Relaxed structures from a DFT study of these cases:
- Mg on Ga's site with added H near the interface of amorphous Al2O3 on amorphous InGaZnO4
- Mg on Ga's site near the interface of amorphous Al2O3 on amorphous InGaZnO4

They can include metastable forms and reference structures, such as a clean host or a free molecule. Learned potentials proposed many of the starting structures, and made any amorphous part.

A periodic cell (Al52Ga19In20MgO158Zn20, charge -1), relaxed in r2SCAN:
270
Lattice="11 0 0 0 11 0 0 0 25.6374" pbc="T T T"
O 7.587 9.483 0.244
Ga 8.281 3.741 0.306
O 0.289 9.913 0.254
In 2.571 3.934 0.496
Zn 6.872 0.242 0.606
Zn 3.619 0.507 0.69
O 5.71 7.176 0.656
Ga 5.693 5.29 1.095
O 8.96 5.326 1.06
In 3.575 7.5 1.099
O 1.385 7.698 1.125
In 9.42 9.082 1.108
O 5.885 3.225 1.18
In 10.946 6.126 1.153
O 3.837 5.377 1.315
O 3.364 9.737 1.548
O 3.091 2.193 1.609
O 9.056 2.652 1.596
O 0.418 0.956 1.748
Zn 10.96 2.868 1.654
Zn 1.497 9.622 1.849
O 5.622 0.31 2.135
O 0.906 4.45 2.184
Ga 5.812 2.069 2.563
O 9.694 7.49 2.551
O 8.869 10.496 2.617
O 6.399 5.547 2.883
Zn 8.447 5.771 2.926
Ga 10.448 0.273 3.145
O 4.343 7.692 3.115
Ga 2.88 1.975 3.403
In 4.396 9.876 3.411
Zn 8.828 2.802 3.514
O 0.478 9.685 3.527
O 1.157 6.693 3.726
O 7.152 1.928 3.829
O 4.619 2.638 3.887
Zn 5.018 4.658 4.016
Ga 1.359 4.83 3.967
Ga 10.813 7.925 3.977
O 2.953 0.282 4.051
O 9.266 4.514 4.224
O 1.672 2.938 4.346
In 6.083 7.342 4.316
O 6.197 9.417 4.323
Zn 2.964 7.098 4.38
In 7.628 10.908 4.412
O 10.065 1.47 4.455
O 3.219 5.137 4.574
Zn 1.725 10.125 5.037
O 7.95 6.91 5.071
O 3.112 8.815 5.224
Ga 5.701 2.316 5.528
O 6.176 4.127 5.544
Zn 0.084 2.738 5.626
O 0.787 4.769 5.844
O 10.713 8.028 5.773
O 8.934 10.11 5.824
In 8.256 4.97 5.955
O 6.611 0.838 6.079
O 5.091 6.777 6.124
In 2.744 3.888 6.304
O 4.095 2.182 6.554
Zn 0.305 6.408 6.695
In 8.738 8.19 6.709
O 0.987 10.619 6.769
In 9.938 0.357 7.135
O 1.448 2.398 7.146
O 9.7 2.481 7.113
In 3.998 8.241 7.064
Zn 2.75 0.77 7.201
Zn 5.62 5.305 7.368
O 9.436 6.203 7.383
O 1.847 7.495 7.579
O 4.164 10.29 7.553
O 7.433 4.398 7.79
O 6.98 8.749 7.822
Ga 0.905 9.089 7.838
O 3.937 4.423 7.937
In 6.312 10.791 7.854
O 10.163 8.874 8.441
O 8.332 0.331 8.525
In 8.021 2.527 8.539
Ga 4.319 2.663 8.513
O 6.003 1.883 8.631
In 0.225 3.006 8.756
Zn 8.534 5.494 9.018
O 3.256 1.165 9.16
O 5.912 6.025 9.239
O 4.222 8.193 9.235
O 10.839 0.947 9.278
O 1.899 9.627 9.357
Zn 2.212 7.358 9.535
Ga 3.818 10.049 9.544
O 9.454 3.809 9.635
In 6.362 8.065 9.704
Zn 1.548 0.438 9.982
O 1.642 3.814 9.993
O 5.653 10.426 9.981
Ga 9.982 7.922 10.063
O 8.321 7.048 10.205
O 4.52 3.357 10.354
Ga 4.69 5.235 10.353
O 0.423 6.859 10.355
In 9.274 0.21 10.5
Zn 5.93 1.463 10.573
O 7.879 1.785 10.696
O 3.102 6.19 10.734
Ga 2.859 2.923 11.148
O 9.711 9.345 11.263
O 2.038 1.349 11.572
In 1.25 5.276 11.589
O 3.436 9.545 11.649
In 9.15 3.078 11.694
Mg 4.205 7.537 11.806
O 6.019 8.457 11.943
O 5.447 5.877 11.97
Zn 7.445 6.355 11.979
Zn 5.18 10.311 12.234
O 5.157 1.247 12.294
O 10.978 3.644 12.303
O 10.046 1.01 12.443
O 8.144 4.673 12.475
O 2.833 4.076 12.568
Ga 0.849 1.257 12.923
Ga 9.811 8.908 13.069
Ga 2.371 9.189 13.191
Zn 4.365 4.891 13.343
O 8.338 7.74 13.277
O 0.569 8.318 13.328
O 3.229 7.493 13.438
O 0.635 5.61 13.616
Ga 5.945 2.042 13.696
Ga 6.697 8.451 13.744
O 7.818 2.215 13.775
O 1.507 10.767 13.81
O 5.882 3.845 14.019
O 6.318 10.221 14.047
Al 0.059 4.014 14.093
Al 7.732 4.101 14.086
O 0.736 2.358 14.358
O 9.529 10.004 14.53
Al 0.707 7.035 14.552
In 9.327 1.115 14.776
O 9.416 3.865 14.864
O 7.444 5.61 15.063
O 3.136 9.322 15.085
Al 3.619 7.571 15.232
O 5.747 7.641 15.215
O 4.107 5.737 15.254
O 5.345 1.473 15.392
O 10.242 7.286 15.514
Al 1.912 10.479 15.547
O 1.974 6.819 15.718
Al 6.211 10.947 15.652
O 3.05 3.405 15.771
Al 5.79 5.755 15.809
O 0.679 4.271 15.985
Al 2.456 5.079 16.019
Al 8.695 6.522 15.97
Al 9.846 9.014 15.991
Al 1.38 2.526 16.064
O 7.853 0.347 16.217
O 2.214 1.004 16.288
O 8.22 8.262 16.339
O 0.467 9.712 16.345
Al 4.587 2.795 16.384
O 10.488 1.907 16.529
Al 9.772 3.61 16.677
O 5.702 4.161 16.765
O 5.556 9.776 16.783
Al 6.537 8.243 16.917
O 8.039 2.881 17.235
O 8.938 5.215 17.181
O 3.956 7.694 17.256
O 6.62 6.419 17.382
Al 7.251 4.422 17.596
O 2.741 10.209 17.741
Al 7.892 1.21 17.763
O 2.506 5.236 17.803
Al 4.192 9.337 17.81
O 4.276 1.977 17.907
O 1.53 2.618 18.032
Al 2.625 1.079 18.127
Al 0.994 9.627 18.06
Al 2.728 6.905 18.286
O 10.316 3.566 18.487
O 1.372 7.982 18.529
O 6.476 0.58 18.623
Al 10.87 1.829 18.618
Al 1.161 4.34 18.635
O 10.201 9.142 18.568
O 6.764 8.543 18.699
O 0.853 0.248 18.819
O 9.299 0.871 18.773
O 0.128 5.788 18.892
Al 7.21 6.832 19.145
Al 9.458 5.096 19.207
O 7.473 4.792 19.32
O 8.949 6.88 19.342
Al 10.704 7.486 19.268
Al 5.111 1.562 19.447
O 4.558 9.377 19.613
Al 9.479 10.348 19.65
Al 6.38 10.011 19.767
O 3.325 0.945 19.879
O 3.453 6.768 19.909
O 1.889 4.265 20.329
O 5.95 6.431 20.345
O 0.446 1.957 20.435
O 5.996 2.844 20.427
O 7.988 10.205 20.496
Al 0.97 0.239 20.709
Al 4.836 7.801 20.723
Al 6.16 4.663 20.774
O 2.066 9.79 20.837
O 5.563 0.397 20.854
O 9.777 4.74 20.935
Al 3.751 10.519 20.91
Al 2.952 5.51 21.035
O 0.115 7.517 20.999
O 10.437 10.416 21.088
Al 1.308 3.026 21.47
O 6.189 8.816 21.454
O 4.378 4.608 21.613
Al 6.599 1.697 21.797
Al 0.055 5.817 21.806
Al 1.669 8.204 21.77
O 3.608 8.241 22.005
O 1.824 6.298 22.142
Al 7.594 9.636 22.119
O 8.274 2.358 22.233
O 7.2 4.884 22.288
Al 8.882 4.214 22.382
O 1.011 0.503 22.529
O 2.701 2.484 22.499
O 0.437 3.993 22.633
O 3.862 10.943 22.724
Al 4.146 3.414 22.906
Al 10.614 10.268 22.872
O 6.983 0.121 22.982
O 9.057 9.094 22.981
O 5.626 2.465 23.094
O 9.788 5.97 23.084
Al 2.482 0.876 23.311
O 0.771 8.883 23.278
O 5.029 6.437 23.598
Al 4.143 7.902 23.635
Al 6.585 5.767 23.708
Al 5.345 10.819 23.693
Al 9.276 7.486 23.769
Al 8.714 1.734 23.856
O 10.006 0.539 24.182
O 9.317 3.55 24.192
O 7.58 7.176 24.198
O 5.364 9.125 24.249
Al 0.104 3.926 24.33
O 4.064 3.505 24.676
O 2.826 8.029 24.762
O 2.174 0.535 24.972
Al 5.719 2.672 24.995
Al 1.047 8.399 25.018
O 5.182 0.842 25.134
O 6.687 4.601 25.08
O 7.5 1.955 25.151
O 0.999 5.141 25.211
O 10.26 7.68 25.236
Al 6.563 8.228 25.215
O 0.582 2.57 25.349
Al 0.469 0.738 25.519

A periodic cell (Al52Ga19In20MgO158Zn20, net moment 1 μB), relaxed in r2SCAN:
270
Lattice="11 0 0 0 11 0 0 0 25.6374" pbc="T T T"
O 7.587 9.475 0.229
Ga 8.304 3.747 0.322
O 0.296 9.915 0.257
In 2.579 3.938 0.493
Zn 6.946 0.246 0.671
Zn 3.568 0.523 0.679
O 5.718 7.183 0.683
Ga 5.7 5.292 1.091
O 8.966 5.325 1.108
In 3.579 7.494 1.095
O 1.392 7.709 1.142
In 9.422 9.081 1.069
O 5.867 3.215 1.188
In 10.947 6.138 1.171
O 3.846 5.37 1.321
O 3.092 2.193 1.631
O 9.083 2.657 1.621
O 3.363 9.787 1.582
Zn 10.987 2.888 1.652
O 0.417 0.969 1.757
Zn 1.485 9.627 1.861
O 0.924 4.472 2.194
O 5.836 0.274 2.34
O 8.818 10.58 2.488
Ga 5.817 2.099 2.588
O 9.654 7.527 2.555
O 6.386 5.532 2.889
Zn 8.443 5.801 2.971
Ga 10.392 0.284 3.11
O 4.27 7.67 3.118
Ga 2.839 1.998 3.423
Zn 8.849 2.851 3.523
O 0.423 9.711 3.522
In 4.29 9.851 3.482
O 1.075 6.717 3.751
O 7.163 2.055 3.861
O 4.591 2.65 3.895
Zn 4.978 4.658 3.985
Ga 1.348 4.865 3.979
Ga 10.744 7.97 3.996
O 2.901 0.319 4.1
In 7.388 10.889 4.15
O 9.325 4.531 4.273
In 6.006 7.288 4.326
O 1.643 2.985 4.364
Zn 2.884 7.117 4.367
O 6.049 9.347 4.423
O 10.105 1.444 4.509
O 3.204 5.166 4.588
O 7.897 6.868 5.044
Zn 1.64 10.181 5.062
O 3.005 8.839 5.205
Ga 5.673 2.364 5.524
O 8.767 10.036 5.506
Zn 0.098 2.916 5.645
O 6.132 4.18 5.563
O 10.635 8.091 5.798
O 6.483 0.797 5.941
O 0.826 4.861 5.896
In 8.252 4.957 5.982
O 5.018 6.818 6.167
In 2.763 3.971 6.367
In 9.76 0.511 6.528
O 4.092 2.245 6.606
In 8.641 8.219 6.634
Zn 0.258 6.485 6.731
O 0.816 10.708 6.744
O 9.681 2.603 7.027
In 3.87 8.274 7.053
Zn 2.685 0.854 7.242
O 1.452 2.464 7.171
Zn 5.617 5.354 7.368
O 9.384 6.258 7.4
O 4.061 10.329 7.53
O 1.73 7.63 7.614
In 6.252 10.791 7.722
O 7.397 4.407 7.814
O 6.969 8.779 7.818
Ga 0.772 9.235 7.887
O 3.961 4.465 8.012
O 8.366 0.387 8.148
In 8.046 2.528 8.52
Ga 4.371 2.676 8.542
O 6.036 1.851 8.637
O 10.048 8.994 8.562
In 0.198 2.996 8.775
Zn 8.526 5.479 9.038
O 3.266 1.186 9.225
O 5.881 6.099 9.239
O 4.127 8.226 9.239
O 1.843 9.696 9.379
O 10.877 1.057 9.488
Ga 3.789 10.117 9.52
O 9.418 3.778 9.649
Zn 2.186 7.471 9.563
In 6.328 8.122 9.713
O 5.678 10.372 9.867
O 1.647 3.816 9.991
In 9.268 10.916 9.999
Zn 1.542 0.447 10.143
Ga 9.939 7.887 10.097
O 8.287 7.033 10.218
Ga 4.652 5.254 10.297
O 0.414 6.867 10.313
O 4.54 3.385 10.36
Zn 6.059 1.291 10.556
O 8.019 1.519 10.595
O 3.061 6.207 10.732
Ga 2.878 2.903 11.084
O 9.709 9.35 11.264
In 1.169 5.282 11.529
O 2.107 1.38 11.688
In 9.171 2.847 11.732
O 3.412 9.576 11.663
Mg 4.185 7.561 11.802
O 5.43 5.879 11.945
O 5.984 8.477 11.933
Zn 7.485 6.275 11.968
O 5.205 1.235 12.245
O 10.924 3.715 12.267
O 8.116 4.542 12.38
Zn 5.111 10.308 12.354
O 2.908 4.166 12.485
O 10.109 1.085 12.758
Ga 0.923 1.271 13.061
Ga 9.808 8.915 13.07
O 8.336 7.712 13.224
Ga 2.371 9.2 13.233
O 0.58 8.322 13.308
Zn 4.412 4.949 13.355
O 3.248 7.503 13.447
O 0.739 5.614 13.6
Ga 5.933 2.05 13.677
Ga 6.71 8.432 13.725
O 7.793 2.207 13.767
O 1.539 10.762 13.904
O 5.878 3.856 13.989
Al 7.758 4.082 14.046
O 6.302 10.201 14.046
Al 0.09 4.046 14.059
O 1.074 2.581 14.29
Al 0.749 7.04 14.538
O 9.504 9.933 14.556
In 9.296 1.054 14.772
O 9.456 3.887 14.814
O 7.465 5.598 15.022
O 3.196 9.323 15.093
O 4.14 5.744 15.248
Al 3.659 7.574 15.246
O 5.778 7.639 15.212
O 5.335 1.47 15.37
O 10.268 7.248 15.483
Al 1.98 10.46 15.64
Al 6.199 10.941 15.65
O 2.004 6.837 15.722
O 3.095 3.446 15.825
Al 5.827 5.749 15.816
Al 2.47 5.103 16.049
Al 8.721 6.489 15.953
Al 9.88 8.966 15.999
Al 1.432 2.559 16.062
O 0.685 4.303 16.051
O 7.84 0.326 16.214
O 2.255 1.029 16.3
O 10.543 1.912 16.386
Al 4.614 2.792 16.401
O 8.259 8.22 16.357
O 0.493 9.679 16.363
Al 9.829 3.605 16.638
O 5.75 4.143 16.747
O 5.576 9.767 16.792
Al 6.573 8.237 16.921
O 8.082 2.848 17.205
O 8.953 5.188 17.163
O 3.982 7.685 17.268
O 6.637 6.411 17.376
Al 7.294 4.379 17.589
O 2.751 10.192 17.695
Al 7.915 1.19 17.758
O 2.536 5.246 17.827
Al 4.214 9.328 17.82
O 4.31 1.968 17.921
O 1.545 2.61 18.049
Al 2.65 1.08 18.136
Al 1.001 9.607 18.082
Al 2.76 6.907 18.314
O 10.327 3.535 18.474
O 6.507 0.571 18.639
Al 1.178 4.34 18.624
O 1.396 7.971 18.561
O 10.219 9.122 18.586
O 9.345 0.848 18.74
Al 10.908 1.825 18.669
O 6.793 8.533 18.705
O 0.889 0.237 18.831
O 0.134 5.77 18.89
Al 7.227 6.813 19.139
Al 9.473 5.068 19.21
O 7.492 4.759 19.313
O 8.963 6.852 19.347
Al 10.714 7.464 19.282
Al 5.137 1.545 19.462
O 4.575 9.366 19.617
Al 9.495 10.335 19.655
Al 6.403 9.996 19.776
O 3.351 0.921 19.882
O 3.481 6.759 19.932
O 1.899 4.263 20.334
O 5.975 6.412 20.346
O 0.463 1.943 20.456
O 6.009 2.826 20.454
O 8.007 10.216 20.512
Al 0.994 0.221 20.723
Al 4.862 7.786 20.732
Al 6.179 4.646 20.778
O 5.58 0.376 20.869
O 9.794 4.715 20.941
O 2.091 9.779 20.854
Al 3.781 10.504 20.933
Al 2.972 5.497 21.049
O 0.129 7.497 21.011
O 10.457 10.402 21.09
Al 1.324 3.026 21.478
O 6.216 8.801 21.454
O 4.398 4.595 21.633
Al 6.611 1.675 21.818
Al 0.074 5.8 21.814
Al 1.686 8.189 21.777
O 3.634 8.239 22.013
Al 7.607 9.633 22.131
O 1.846 6.29 22.156
O 8.283 2.349 22.253
O 7.209 4.868 22.3
Al 8.892 4.205 22.389
O 1.02 0.489 22.538
O 2.715 2.474 22.5
O 0.457 3.99 22.645
O 3.886 10.944 22.755
Al 4.164 3.393 22.917
Al 10.627 10.257 22.875
O 6.995 0.112 23.009
O 9.073 9.087 22.99
O 5.631 2.421 23.129
O 9.8 5.952 23.089
Al 2.491 0.87 23.311
O 0.785 8.873 23.284
O 5.04 6.432 23.633
Al 4.155 7.899 23.644
Al 6.597 5.756 23.718
Al 5.362 10.822 23.743
Al 9.288 7.473 23.766
Al 8.721 1.729 23.875
O 10.016 0.537 24.196
O 9.327 3.549 24.212
O 7.593 7.163 24.207
Al 0.112 3.938 24.338
O 5.37 9.118 24.26
O 4.072 3.481 24.688
O 2.838 8.035 24.777
O 2.163 0.54 24.97
Al 5.727 2.649 25.024
Al 1.057 8.398 25.022
O 6.703 4.6 25.105
O 5.209 0.812 25.225
O 7.518 1.953 25.183
O 1.002 5.153 25.226
O 10.275 7.67 25.236
Al 6.566 8.215 25.216
O 0.596 2.581 25.358
Al 0.46 0.745 25.517

A periodic cell (Al52Ga19In20MgO158Zn20, net moment 1 μB), relaxed in r2SCAN:
270
Lattice="11 0 0 0 11 0 0 0 25.6374" pbc="T T T"
O 7.584 9.475 0.227
Ga 8.294 3.744 0.321
O 0.291 9.918 0.26
In 2.572 3.942 0.482
Zn 6.938 0.245 0.664
Zn 3.561 0.524 0.669
O 5.711 7.186 0.68
Ga 5.696 5.295 1.082
O 8.958 5.324 1.104
In 3.57 7.494 1.095
O 1.385 7.711 1.139
In 9.418 9.084 1.07
O 5.871 3.213 1.184
In 10.936 6.142 1.159
O 3.841 5.369 1.315
O 3.083 2.197 1.615
O 9.072 2.655 1.623
O 3.357 9.787 1.568
Zn 10.977 2.893 1.652
O 0.408 0.974 1.758
Zn 1.481 9.626 1.866
O 0.909 4.484 2.187
O 5.83 0.274 2.331
O 8.816 10.575 2.498
Ga 5.814 2.096 2.583
O 9.654 7.527 2.553
O 6.381 5.535 2.879
Zn 8.44 5.798 2.97
Ga 10.39 0.283 3.113
O 4.254 7.679 3.117
Ga 2.831 2.003 3.406
Zn 8.834 2.842 3.523
O 0.427 9.716 3.532
In 4.293 9.862 3.463
O 1.083 6.737 3.755
O 7.149 2.044 3.874
O 4.581 2.651 3.879
Zn 4.967 4.658 3.973
Ga 1.345 4.884 3.965
Ga 10.74 7.977 3.995
O 2.89 0.32 4.072
In 7.387 10.884 4.166
O 1.64 2.998 4.345
O 9.312 4.522 4.272
In 6.001 7.287 4.306
Zn 2.884 7.137 4.389
O 6.047 9.342 4.404
O 10.096 1.438 4.514
O 3.198 5.182 4.577
O 7.888 6.867 5.038
Zn 1.646 10.209 5.077
O 3.017 8.867 5.224
Ga 5.671 2.359 5.505
O 6.125 4.179 5.539
O 8.763 10.037 5.52
Zn 0.071 2.922 5.613
O 10.615 8.082 5.795
O 6.429 0.766 5.943
O 0.805 4.864 5.877
In 8.227 4.952 5.975
O 5.026 6.854 6.163
In 2.741 3.961 6.333
In 9.77 0.499 6.551
O 4.089 2.257 6.588
In 8.623 8.218 6.634
Zn 0.221 6.477 6.715
O 0.814 10.691 6.765
O 9.659 2.597 7.019
O 1.415 2.462 7.129
In 3.887 8.312 7.055
Zn 2.674 0.895 7.324
Zn 5.61 5.396 7.363
O 9.35 6.258 7.405
O 1.733 7.614 7.615
O 3.997 10.359 7.666
O 7.37 4.382 7.798
O 6.948 8.79 7.835
In 6.209 10.801 7.758
Ga 0.798 9.228 7.925
O 3.941 4.524 7.953
O 8.349 0.371 8.155
In 8.04 2.515 8.519
Ga 4.417 2.769 8.478
O 6.026 1.843 8.623
O 10.069 8.984 8.577
In 0.167 3.011 8.739
Zn 8.465 5.475 9.042
O 4.127 8.107 9.232
O 3.182 1.502 9.258
O 5.965 6.084 9.259
O 1.849 9.743 9.401
O 10.852 1.072 9.466
Zn 2.233 7.197 9.468
O 9.391 3.776 9.649
In 6.369 8.109 9.738
Ga 3.757 9.921 9.653
O 1.604 3.873 9.942
O 5.62 10.356 9.907
In 9.261 10.912 10.009
Zn 1.524 0.474 10.123
Ga 9.981 7.875 10.106
O 8.324 7.034 10.243
O 4.632 3.421 10.334
O 0.445 6.831 10.309
Ga 4.781 5.258 10.378
Zn 6.013 1.335 10.549
O 7.992 1.504 10.6
Ga 2.894 2.838 10.844
O 3.119 6.119 10.786
O 9.735 9.345 11.268
In 1.144 5.236 11.537
O 3.438 9.544 11.65
O 2.088 1.409 11.661
In 9.158 2.831 11.729
Mg 4.212 7.529 11.837
O 6.003 8.484 11.939
O 5.481 5.903 12.011
Zn 7.537 6.272 12.003
O 5.197 1.225 12.252
O 10.901 3.705 12.284
Zn 5.168 10.303 12.326
O 2.954 4.112 12.38
O 8.102 4.515 12.387
O 10.11 1.071 12.752
Ga 0.927 1.279 13.042
Ga 9.82 8.918 13.074
O 8.352 7.709 13.239
Ga 2.372 9.186 13.229
O 0.585 8.302 13.306
Zn 4.421 4.925 13.372
O 3.24 7.498 13.455
O 0.796 5.579 13.616
Ga 5.932 2.025 13.687
Ga 6.721 8.423 13.736
O 7.794 2.186 13.774
O 1.552 10.759 13.878
O 5.871 3.823 14.015
Al 0.084 4.031 14.072
Al 7.746 4.06 14.053
O 6.322 10.194 14.053
O 1.077 2.573 14.289
Al 0.76 7.022 14.538
O 9.516 9.924 14.565
In 9.302 1.042 14.772
O 9.45 3.882 14.823
O 7.46 5.587 15.022
O 3.201 9.322 15.089
O 4.138 5.737 15.245
O 5.78 7.63 15.214
Al 3.66 7.572 15.254
O 5.335 1.45 15.381
O 10.274 7.231 15.477
Al 1.982 10.459 15.622
O 2.006 6.834 15.734
Al 6.207 10.93 15.656
O 3.096 3.44 15.816
Al 5.825 5.742 15.82
Al 8.725 6.474 15.945
Al 2.468 5.096 16.049
Al 9.889 8.95 16.007
Al 1.432 2.552 16.06
O 0.684 4.294 16.054
O 7.847 0.316 16.22
O 2.254 1.021 16.295
O 10.542 1.905 16.391
Al 4.617 2.786 16.397
O 8.264 8.204 16.353
O 0.506 9.668 16.352
Al 9.823 3.595 16.643
O 5.745 4.14 16.756
O 5.583 9.754 16.795
Al 6.58 8.227 16.924
O 8.079 2.843 17.209
O 8.951 5.183 17.166
O 3.982 7.679 17.267
O 6.635 6.404 17.38
Al 7.29 4.376 17.593
O 2.758 10.189 17.699
Al 7.914 1.185 17.76
O 2.537 5.237 17.827
Al 4.218 9.322 17.819
O 4.307 1.965 17.918
O 1.546 2.603 18.044
Al 2.652 1.074 18.132
Al 1.01 9.603 18.073
Al 2.759 6.901 18.311
O 10.327 3.53 18.474
O 6.504 0.566 18.637
Al 1.177 4.333 18.621
O 1.397 7.967 18.559
O 10.217 9.116 18.566
O 9.344 0.843 18.74
Al 10.908 1.818 18.661
O 6.798 8.527 18.706
O 0.889 0.23 18.824
O 0.135 5.766 18.884
Al 7.229 6.808 19.141
Al 9.473 5.066 19.207
O 7.492 4.757 19.316
O 8.965 6.849 19.346
Al 10.715 7.46 19.276
Al 5.134 1.542 19.459
O 4.577 9.361 19.616
Al 9.495 10.326 19.646
Al 6.403 9.992 19.774
O 3.35 0.918 19.881
O 3.48 6.755 19.93
O 1.896 4.259 20.332
O 5.974 6.409 20.347
O 0.462 1.937 20.449
O 6.007 2.823 20.45
O 8.008 10.212 20.509
Al 0.993 0.215 20.715
Al 4.861 7.782 20.732
Al 6.176 4.643 20.777
O 5.579 0.373 20.867
O 9.793 4.715 20.938
O 2.091 9.775 20.85
Al 3.78 10.501 20.93
Al 2.969 5.493 21.045
O 0.129 7.495 21.006
O 10.459 10.39 21.081
Al 1.319 3.021 21.474
O 6.216 8.798 21.453
O 4.396 4.592 21.629
Al 6.609 1.673 21.814
Al 0.072 5.798 21.811
Al 1.685 8.187 21.774
O 3.631 8.236 22.011
Al 7.606 9.632 22.128
O 8.281 2.347 22.248
O 1.843 6.286 22.153
O 7.206 4.866 22.298
Al 8.89 4.202 22.385
O 1.015 0.487 22.53
O 2.711 2.471 22.496
O 0.45 3.984 22.642
O 3.882 10.942 22.752
Al 4.161 3.389 22.912
Al 10.624 10.255 22.869
O 6.994 0.11 23.006
O 9.071 9.086 22.986
O 5.628 2.418 23.124
O 9.798 5.952 23.087
Al 2.485 0.867 23.304
O 0.783 8.873 23.281
O 5.037 6.432 23.629
Al 4.152 7.899 23.642
Al 6.594 5.756 23.713
Al 5.359 10.822 23.737
Al 9.284 7.473 23.763
Al 8.717 1.728 23.87
O 10.013 0.537 24.191
O 9.32 3.548 24.209
O 7.59 7.163 24.204
Al 0.105 3.937 24.334
O 5.367 9.119 24.256
O 4.07 3.482 24.683
O 2.833 8.034 24.773
O 2.154 0.541 24.963
Al 5.723 2.648 25.019
Al 1.054 8.402 25.02
O 6.697 4.6 25.1
O 5.204 0.812 25.218
O 7.513 1.951 25.179
O 0.997 5.154 25.217
O 10.27 7.674 25.233
Al 6.562 8.216 25.213
O 0.586 2.583 25.359
Al 0.453 0.747 25.517
